Relaxed structures from a DFT study of these cases:
- bulk wurtzite ZnO; stress-free
- bulk fcc Au; stress-free
- a shorted capacitor of wurtzite ZnO (0001) between Au(111) electrodes; 8 cation planes thick, fcc Au strained to fit the film, abrupt single-domain model

They can include metastable forms, forms that only their symmetry keeps from distorting, and reference structures, such as a clean host or a free molecule. Many lattices were held, and may come from another functional. Learned potentials proposed many of the starting structures, and made any amorphous part.

A periodic stack of film and electrode (20 Au, 24 O and 24 Zn atoms), relaxed in r2SCAN+rVV10 with its third lattice vector free:
68
Lattice="0 5.5898 0 -4.8409 2.7949 0 1.4598 -2.2417 33.5125" pbc="T T T"
Zn -1.407 2.871 0.01
Zn -3.005 5.684 0.011
O -4.635 2.885 1.854
O -1.409 2.882 1.978
O -3.019 5.68 1.979
Zn -1.382 1.007 2.544
Zn -3.045 3.802 2.537
Zn -4.637 6.636 2.535
O -1.402 1.024 4.523
O -3.032 3.819 4.519
O -4.638 6.627 4.517
Zn 0.205 0.096 5.148
Zn -1.41 2.893 5.116
Zn -3.025 5.686 5.115
O 0.206 0.109 7.122
O -1.408 2.904 7.1
O -3.02 5.698 7.099
Zn -1.412 1.044 7.716
Zn -3.017 3.838 7.717
Zn 0.207 3.83 7.712
O -1.403 1.047 9.698
O -3.014 3.842 9.698
O 0.212 3.84 9.692
Zn 0.212 0.113 10.299
Zn -1.4 2.911 10.306
Zn -3.017 5.707 10.305
O 0.218 0.113 12.282
O -1.391 2.916 12.286
O -3.013 5.711 12.286
Zn -1.394 1.05 12.883
Zn -3.01 3.845 12.882
Zn 0.219 3.846 12.909
O -1.387 1.048 14.862
O -3.003 3.843 14.861
O 0.227 3.843 14.897
Zn 0.226 0.131 15.481
Zn -1.403 2.905 15.478
Zn -2.987 5.699 15.481
O 0.239 0.136 17.463
O -1.391 2.901 17.459
O -2.971 5.695 17.464
Zn 0.239 3.843 17.994
Zn -1.372 1.047 18.188
Zn -2.985 3.841 18.192
Au 0.292 1.043 20.487
Au -2.143 2.419 20.46
Au -2.112 5.211 20.471
Au 0.29 3.819 20.593
Au -1.286 1.067 23.048
Au -3.697 2.469 23.08
Au -1.274 3.849 23.129
Au -3.694 5.242 23.122
Au -0.473 -0.266 25.544
Au -2.889 1.119 25.564
Au -0.474 2.52 25.686
Au -2.895 3.913 25.687
Au 0.585 -1.223 28.021
Au -1.813 0.15 28.048
Au 0.58 1.568 28.201
Au -1.843 2.954 28.207
Au -3.148 0.671 30.462
Au -0.68 -0.751 30.591
Au -0.749 2.024 30.693
Au -3.121 3.51 30.699
O 0.022 -1.201 32.867
O -1.516 1.597 32.891
O -3.171 4.321 32.903
Zn -3.172 0.646 33.347
